Relaxed surfaces of MnCoO2 (R-3m)

Miller indices refer to the conventional cell with roughly a = 3.1 Å, c = 15.1 Å. A slab's termination, or an adsorbate's site, needn't be the most stable one. Unless it was free, the lattice is the bulk crystal's, which may come from another functional.

A (10-14) slab with O2H added as an adsorbate (8 Co, 1 H, 8 Mn and 18 O atoms, net moment 3 μB), relaxed in r2SCAN+U with the first 8 atoms held:
35
Lattice="-6.1819 0 0 -3.0909 -6.1153 0 0 0 20.8679" pbc="T T F"
Mn -7.732 -4.602 5.897
Mn -4.641 -4.602 5.9
O -6.187 -3.009 5.876
O -3.095 -3.01 5.876
Co -4.643 -1.528 5.95
Co -1.551 -1.53 5.949
O -6.182 -0.04 5.931
O -3.091 -0.041 5.934
Co -6.183 -6.087 8.085
Co -3.096 -6.091 8.084
O -7.74 -4.607 8.103
O -4.63 -4.596 8.103
Mn -6.193 -3.046 8.088
Mn -3.086 -3.043 8.09
O -4.631 -1.471 8.065
O -1.555 -1.461 8.08
O -6.187 -6.023 10.235
O -3.093 -6.026 10.246
Mn -4.647 -1.49 10.233
Co -4.642 -4.551 10.255
Co -7.729 -4.543 10.3
O -6.199 -3.068 10.298
Mn -1.545 -1.492 10.303
O -3.074 -3.069 10.407
O -4.599 -4.482 12.338
O -4.582 -1.53 12.34
Mn -6.189 -6.068 12.439
O -7.796 -4.449 12.445
Mn -3.082 -6.054 12.459
Co -6.166 -3.009 12.518
Co -3.175 -3.02 12.459
O -1.592 -1.551 12.464
O -3.425 -2.958 14.284
O -4.854 -2.97 14.576
H -4.93 -3.845 14.98

A (10-14) slab with O2H added as an adsorbate (8 Co, 1 H, 8 Mn and 18 O atoms, net moment 1 μB), relaxed in r2SCAN+U with the first 8 atoms held:
35
Lattice="-6.1819 0 0 -3.0909 -6.1153 0 0 0 20.8679" pbc="T T F"
Mn -7.732 -4.602 5.897
Mn -4.641 -4.602 5.9
O -6.187 -3.009 5.876
O -3.095 -3.01 5.876
Co -4.643 -1.528 5.95
Co -1.551 -1.53 5.949
O -6.182 -0.04 5.931
O -3.091 -0.041 5.934
Co -6.186 -6.087 8.083
Co -3.093 -6.092 8.084
O -7.736 -4.601 8.104
O -4.635 -4.604 8.104
Mn -6.184 -3.042 8.082
Mn -3.095 -3.042 8.096
O -4.634 -1.463 8.076
O -1.553 -1.464 8.072
O -6.187 -6.024 10.242
O -3.092 -6.024 10.238
Co -7.732 -4.547 10.273
Co -4.635 -4.546 10.273
O -6.179 -3.068 10.29
Mn -4.634 -1.486 10.284
Mn -1.556 -1.486 10.268
O -3.097 -3.055 10.379
Mn -3.085 -6.06 12.449
O -7.719 -4.517 12.386
O -4.609 -4.467 12.397
Co -6.226 -3.001 12.418
O -1.548 -1.479 12.417
Mn -6.18 -6.051 12.451
O -4.66 -1.521 12.471
Co -3.12 -3.039 12.57
O -2.96 -2.857 14.439
O -1.66 -3.15 14.917
H -1.599 -2.534 15.661

A (10-14) slab with O2H added as an adsorbate (8 Co, 1 H, 8 Mn and 18 O atoms, net moment 1 μB), relaxed in r2SCAN+U with the first 8 atoms held:
35
Lattice="-6.1819 0 0 -3.0909 -6.1153 0 0 0 20.8679" pbc="T T F"
Mn -7.732 -4.602 5.897
Mn -4.641 -4.602 5.9
O -6.187 -3.009 5.876
O -3.095 -3.01 5.876
Co -4.643 -1.528 5.95
Co -1.551 -1.53 5.949
O -6.182 -0.04 5.931
O -3.091 -0.041 5.934
Co -6.186 -6.09 8.083
Co -3.092 -6.091 8.086
O -7.732 -4.605 8.106
O -4.637 -4.608 8.112
Mn -6.185 -3.039 8.081
Mn -3.094 -3.039 8.091
O -4.638 -1.459 8.077
O -1.548 -1.457 8.072
O -6.2 -6.037 10.253
O -3.081 -6.03 10.255
Co -7.731 -4.548 10.272
Co -4.638 -4.544 10.274
O -6.177 -3.055 10.285
O -3.098 -3.042 10.322
Mn -4.636 -1.482 10.29
Mn -1.555 -1.478 10.279
O -7.712 -4.518 12.403
O -4.672 -4.483 12.392
Co -6.225 -3.014 12.399
O -1.519 -1.491 12.445
Mn -6.16 -6.03 12.456
Mn -3.125 -6.006 12.472
Co -3.044 -3.056 12.49
O -4.684 -1.483 12.608
H -4.527 -1.773 13.934
O -3.233 -2.981 14.584
O -4.221 -2.167 14.918

A (10-14) slab with O2H added as an adsorbate (8 Co, 1 H, 8 Mn and 18 O atoms, net moment 1 μB), relaxed in r2SCAN+U with the first 8 atoms held:
35
Lattice="-6.1819 0 0 -3.0909 -6.1153 0 0 0 20.8679" pbc="T T F"
Mn -7.732 -4.602 5.897
Mn -4.641 -4.602 5.9
O -6.187 -3.009 5.876
O -3.095 -3.01 5.876
Co -4.643 -1.528 5.95
Co -1.551 -1.53 5.949
O -6.182 -0.04 5.931
O -3.091 -0.041 5.934
Co -6.191 -6.085 8.086
Co -3.096 -6.091 8.08
O -7.741 -4.605 8.102
O -4.64 -4.607 8.102
Mn -3.1 -3.051 8.098
Mn -6.19 -3.046 8.08
O -4.633 -1.467 8.076
O -1.562 -1.466 8.07
O -3.099 -6.017 10.227
O -6.197 -6.022 10.265
Co -7.734 -4.56 10.291
Co -4.653 -4.559 10.284
O -6.189 -3.082 10.272
Mn -4.638 -1.483 10.271
Mn -1.569 -1.481 10.252
O -3.104 -3.072 10.389
Mn -3.11 -6.071 12.431
O -7.761 -4.499 12.437
O -4.608 -4.47 12.421
Co -6.225 -3.012 12.379
O -4.69 -1.535 12.424
O -1.536 -1.507 12.37
Mn -6.185 -6.088 12.562
Co -3.126 -3.021 12.559
O -2.977 -2.629 14.405
O -3.05 -1.222 14.691
H -3.944 -1.167 15.056

A (10-14) slab with O2H added as an adsorbate (8 Co, 1 H, 8 Mn and 18 O atoms, net moment 3 μB), relaxed in r2SCAN+U with the first 8 atoms held:
35
Lattice="-6.1819 0 0 -3.0909 -6.1153 0 0 0 20.8679" pbc="T T F"
Mn -7.732 -4.602 5.897
Mn -4.641 -4.602 5.9
O -6.187 -3.009 5.876
O -3.095 -3.01 5.876
Co -4.643 -1.528 5.95
Co -1.551 -1.53 5.949
O -6.182 -0.04 5.931
O -3.091 -0.041 5.934
Co -6.187 -6.085 8.09
Co -3.093 -6.092 8.082
O -7.738 -4.606 8.104
O -4.634 -4.608 8.105
Mn -3.096 -3.051 8.094
Mn -6.185 -3.048 8.082
O -4.63 -1.465 8.074
O -1.559 -1.467 8.07
O -3.093 -6.029 10.242
O -6.19 -6.024 10.271
Co -7.73 -4.559 10.288
Co -4.65 -4.56 10.295
O -6.184 -3.077 10.27
Mn -4.632 -1.487 10.269
Mn -1.556 -1.483 10.253
O -3.101 -3.078 10.401
Mn -3.103 -6.032 12.437
O -4.613 -4.459 12.418
O -7.803 -4.447 12.404
Co -6.191 -3.026 12.387
O -4.604 -1.577 12.414
O -1.545 -1.549 12.374
Co -3.08 -2.983 12.468
Mn -6.174 -6.107 12.572
O -2.957 -2.887 14.289
O -3.119 -1.526 14.731
H -4.041 -1.544 15.018

A (10-14) slab with O2H added as an adsorbate (8 Co, 1 H, 8 Mn and 18 O atoms, net moment 3 μB), relaxed in r2SCAN+U with the first 8 atoms held:
35
Lattice="-6.1819 0 0 -3.0909 -6.1153 0 0 0 20.8679" pbc="T T F"
Mn -7.732 -4.602 5.897
Mn -4.641 -4.602 5.9
O -6.187 -3.009 5.876
O -3.095 -3.01 5.876
Co -4.643 -1.528 5.95
Co -1.551 -1.53 5.949
O -6.182 -0.04 5.931
O -3.091 -0.041 5.934
Co -6.185 -6.092 8.083
Co -3.094 -6.093 8.088
O -7.737 -4.606 8.111
O -4.634 -4.605 8.107
Mn -6.182 -3.04 8.079
Mn -3.097 -3.041 8.092
O -4.636 -1.459 8.07
O -1.553 -1.463 8.072
O -6.167 -6.057 10.243
O -3.115 -6.035 10.256
Co -4.65 -4.56 10.271
Co -7.725 -4.542 10.266
O -6.198 -3.043 10.27
Mn -4.643 -1.478 10.286
Mn -1.549 -1.493 10.27
O -3.089 -3.041 10.367
O -4.707 -4.556 12.363
O -7.69 -4.429 12.353
Co -3.128 -3.065 12.437
Co -6.074 -3.027 12.419
O -4.666 -1.461 12.434
Mn -6.24 -6.031 12.463
Mn -3.045 -5.925 12.491
O -1.43 -1.436 12.662
H -1.61 -1.727 13.628
O -3.158 -3.075 14.313
O -2.139 -2.459 14.864

A (10-14) slab with O2H added as an adsorbate (8 Co, 1 H, 8 Mn and 18 O atoms, net moment 1 μB), relaxed in r2SCAN+U with the first 8 atoms held:
35
Lattice="-6.1819 0 0 -3.0909 -6.1153 0 0 0 20.8679" pbc="T T F"
Mn -7.732 -4.602 5.897
Mn -4.641 -4.602 5.9
O -6.187 -3.009 5.876
O -3.095 -3.01 5.876
Co -4.643 -1.528 5.95
Co -1.551 -1.53 5.949
O -6.182 -0.04 5.931
O -3.091 -0.041 5.934
Co -6.179 -6.092 8.085
Co -3.092 -6.093 8.086
O -7.728 -4.61 8.11
O -4.635 -4.606 8.107
Mn -6.182 -3.04 8.081
Mn -3.091 -3.041 8.092
O -4.635 -1.46 8.073
O -1.546 -1.46 8.078
O -6.162 -6.039 10.255
O -3.097 -6.033 10.253
Co -4.631 -4.55 10.271
Co -7.724 -4.545 10.272
O -6.192 -3.052 10.288
O -3.086 -3.056 10.326
Mn -4.628 -1.481 10.277
Mn -1.545 -1.492 10.293
O -7.692 -4.488 12.39
O -4.646 -4.52 12.408
Co -6.099 -3.033 12.404
Mn -6.2 -6.03 12.462
Mn -3.046 -6.018 12.461
Co -3.11 -3.07 12.522
O -4.637 -1.494 12.45
O -1.476 -1.485 12.581
H -1.682 -1.687 13.891
O -2.985 -2.877 14.554
O -2.044 -2.002 14.892

A (10-14) slab with O2H added as an adsorbate (8 Co, 1 H, 8 Mn and 18 O atoms, net moment 1 μB), relaxed in r2SCAN+U with the first 8 atoms held:
35
Lattice="-6.1819 0 0 -3.0909 -6.1153 0 0 0 20.8679" pbc="T T F"
Mn -7.732 -4.602 5.897
Mn -4.641 -4.602 5.9
O -6.187 -3.009 5.876
O -3.095 -3.01 5.876
Co -4.643 -1.528 5.95
Co -1.551 -1.53 5.949
O -6.182 -0.04 5.931
O -3.091 -0.041 5.934
Co -6.179 -6.098 8.084
Co -3.096 -6.096 8.075
O -4.636 -4.605 8.092
Mn -6.191 -3.044 8.076
Mn -3.089 -3.039 8.085
O -4.642 -1.468 8.074
O -1.545 -1.452 8.081
O -7.729 -4.615 8.155
O -9.201 -5.979 10.19
O -6.216 -6.031 10.202
Co -7.737 -4.557 10.326
Co -4.645 -4.553 10.261
O -6.263 -3.118 10.252
O -3.053 -3.092 10.262
Mn -4.636 -1.549 10.263
Mn -1.547 -1.491 10.321
O -4.675 -4.59 12.289
O -7.691 -4.499 12.295
O -4.671 -1.447 12.319
O -1.499 -1.526 12.434
Mn -3.103 -6.058 12.49
Mn -3.081 -0.012 12.462
Co -6.121 -3.023 12.575
Co -3.159 -3.031 12.662
O -3.666 -3.03 14.494
O -5.151 -2.899 14.532
H -5.349 -3.56 15.207

A (10-14) slab with O2H added as an adsorbate (8 Co, 1 H, 8 Mn and 18 O atoms, net moment 1 μB), relaxed in r2SCAN+U with the first 8 atoms held:
35
Lattice="-6.1819 0 0 -3.0909 -6.1153 0 0 0 20.8679" pbc="T T F"
Mn -7.732 -4.602 5.897
Mn -4.641 -4.602 5.9
O -6.187 -3.009 5.876
O -3.095 -3.01 5.876
Co -4.643 -1.528 5.95
Co -1.551 -1.53 5.949
O -6.182 -0.04 5.931
O -3.091 -0.041 5.934
O -4.639 -1.461 8.038
Co -6.192 -6.088 8.084
Co -3.081 -6.085 8.089
O -7.723 -4.614 8.089
O -4.641 -4.605 8.086
Mn -6.182 -3.052 8.084
Mn -3.101 -3.055 8.097
O -1.549 -1.466 8.238
O -6.107 -6.094 10.192
O -3.099 -6.028 10.181
O -6.282 -2.991 10.242
Co -4.635 -4.565 10.252
Co -7.739 -4.522 10.296
O -3.082 -3.038 10.262
Mn -4.645 -1.499 10.257
Mn -1.549 -1.495 10.281
O -1.539 -1.505 12.198
O -4.681 -4.57 12.271
O -4.703 -1.41 12.323
Mn -6.226 -6.067 12.444
Mn -3.078 -5.993 12.441
O -7.692 -4.477 12.38
Co -6.123 -3.027 12.525
Co -3.181 -3.034 12.6
O -3.656 -2.993 14.441
O -5.142 -2.902 14.507
H -5.31 -3.595 15.158

A (10-14) slab with O2H added as an adsorbate (8 Co, 1 H, 8 Mn and 18 O atoms, net moment 1 μB), relaxed in r2SCAN+U with the first 8 atoms held:
35
Lattice="-6.1819 0 0 -3.0909 -6.1153 0 0 0 20.8679" pbc="T T F"
Mn -7.732 -4.602 5.897
Mn -4.641 -4.602 5.9
O -6.187 -3.009 5.876
O -3.095 -3.01 5.876
Co -4.643 -1.528 5.95
Co -1.551 -1.53 5.949
O -6.182 -0.04 5.931
O -3.091 -0.041 5.934
O -1.547 -1.45 8.047
Co -6.173 -6.087 8.087
Co -3.106 -6.086 8.084
O -7.731 -4.617 8.09
O -4.638 -4.605 8.094
Mn -6.206 -3.056 8.087
Mn -3.075 -3.054 8.09
O -4.642 -1.475 8.206
O -9.216 -6.066 10.191
O -6.223 -6.058 10.193
O -6.171 -3.026 10.243
Mn -4.647 -1.481 10.216
Co -7.729 -4.551 10.309
Co -4.646 -4.536 10.259
O -3.14 -3.003 10.25
Mn -1.554 -1.503 10.322
O -4.654 -1.459 12.082
O -4.676 -4.557 12.288
O -7.721 -4.513 12.4
O -1.495 -1.488 12.449
Mn -6.166 -6.08 12.464
Mn -3.113 -6.022 12.459
Co -6.191 -3.02 12.517
Co -3.152 -3.036 12.615
O -3.731 -2.684 14.402
O -5.221 -2.635 14.41
H -5.403 -3.21 15.164

A (10-14) slab with O2H added as an adsorbate (8 Co, 1 H, 8 Mn and 18 O atoms, net moment 1 μB), relaxed in r2SCAN+U with the first 8 atoms held:
35
Lattice="-6.1819 0 0 -3.0909 -6.1153 0 0 0 20.8679" pbc="T T F"
Mn -7.732 -4.602 5.897
Mn -4.641 -4.602 5.9
O -6.187 -3.009 5.876
O -3.095 -3.01 5.876
Co -4.643 -1.528 5.95
Co -1.551 -1.53 5.949
O -6.182 -0.04 5.931
O -3.091 -0.041 5.934
Co -6.182 -6.09 8.083
Co -3.096 -6.092 8.085
O -7.732 -4.61 8.109
O -4.638 -4.605 8.106
Mn -6.186 -3.04 8.081
Mn -3.094 -3.04 8.092
O -4.638 -1.458 8.072
O -1.55 -1.459 8.078
O -6.171 -6.036 10.253
O -3.107 -6.032 10.251
Co -7.733 -4.542 10.27
Co -4.637 -4.546 10.271
O -6.192 -3.055 10.285
O -3.09 -3.051 10.327
Mn -4.633 -1.482 10.276
Mn -1.553 -1.489 10.294
O -7.711 -4.477 12.385
O -4.661 -4.505 12.404
Co -6.142 -3.002 12.407
O -4.66 -1.484 12.446
Mn -6.212 -6.022 12.452
Mn -3.068 -6.01 12.459
Co -3.138 -3.062 12.52
O -1.498 -1.479 12.592
H -1.73 -1.687 13.98
O -3.046 -2.886 14.539
O -2.112 -2.018 14.927

A (10-14) slab with O2H added as an adsorbate (8 Co, 1 H, 8 Mn and 18 O atoms, net moment 1 μB), relaxed in r2SCAN+U with the first 8 atoms held:
35
Lattice="-6.1819 0 0 -3.0909 -6.1153 0 0 0 20.8679" pbc="T T F"
Mn -7.732 -4.602 5.897
Mn -4.641 -4.602 5.9
O -6.187 -3.009 5.876
O -3.095 -3.01 5.876
Co -4.643 -1.528 5.95
Co -1.551 -1.53 5.949
O -6.182 -0.04 5.931
O -3.091 -0.041 5.934
Co -6.182 -6.091 8.084
Co -3.096 -6.093 8.085
O -7.732 -4.608 8.11
O -4.637 -4.609 8.109
Mn -6.187 -3.041 8.082
Mn -3.092 -3.041 8.092
O -4.638 -1.457 8.07
O -1.549 -1.459 8.076
O -6.169 -6.046 10.257
O -3.103 -6.042 10.258
Co -4.639 -4.556 10.272
Co -7.733 -4.548 10.272
O -6.197 -3.059 10.278
O -3.093 -3.057 10.317
Mn -4.633 -1.49 10.276
Mn -1.552 -1.495 10.287
O -7.708 -4.479 12.386
O -4.669 -4.53 12.392
Co -6.119 -3.022 12.405
O -4.646 -1.5 12.442
Mn -6.214 -6.033 12.454
Mn -3.055 -6.01 12.461
Co -3.129 -3.071 12.516
O -1.47 -1.485 12.617
H -1.647 -1.737 13.878
O -3.003 -2.889 14.57
O -1.991 -2.106 14.904

A (10-14) slab (8 Co, 8 Mn and 16 O atoms), relaxed in r2SCAN+U with the first 8 atoms held:
32
Lattice="-6.1819 0 0 -3.0909 -6.1153 0 0 0 20.8679" pbc="T T F"
Mn -7.732 -4.602 5.897
Mn -4.641 -4.602 5.9
O -6.187 -3.009 5.876
O -3.095 -3.01 5.876
Co -4.643 -1.528 5.95
Co -1.551 -1.53 5.949
O -6.182 -0.04 5.931
O -3.091 -0.041 5.934
Co -6.185 -6.088 8.085
Co -3.094 -6.088 8.085
O -7.731 -4.61 8.107
O -4.64 -4.609 8.107
Mn -6.185 -3.042 8.085
Mn -3.094 -3.041 8.084
O -4.64 -1.457 8.076
O -1.548 -1.457 8.076
O -6.185 -6.024 10.259
O -3.095 -6.024 10.259
Co -7.731 -4.545 10.283
Co -4.64 -4.545 10.283
O -6.186 -3.061 10.291
O -3.095 -3.061 10.29
Mn -4.64 -1.476 10.283
Mn -1.549 -1.477 10.283
O -7.732 -4.477 12.434
O -4.64 -4.477 12.435
Co -6.185 -2.989 12.419
Co -3.094 -2.989 12.419
Mn -6.186 -6.032 12.468
Mn -3.095 -6.033 12.468
O -4.638 -1.508 12.491
O -1.548 -1.509 12.491
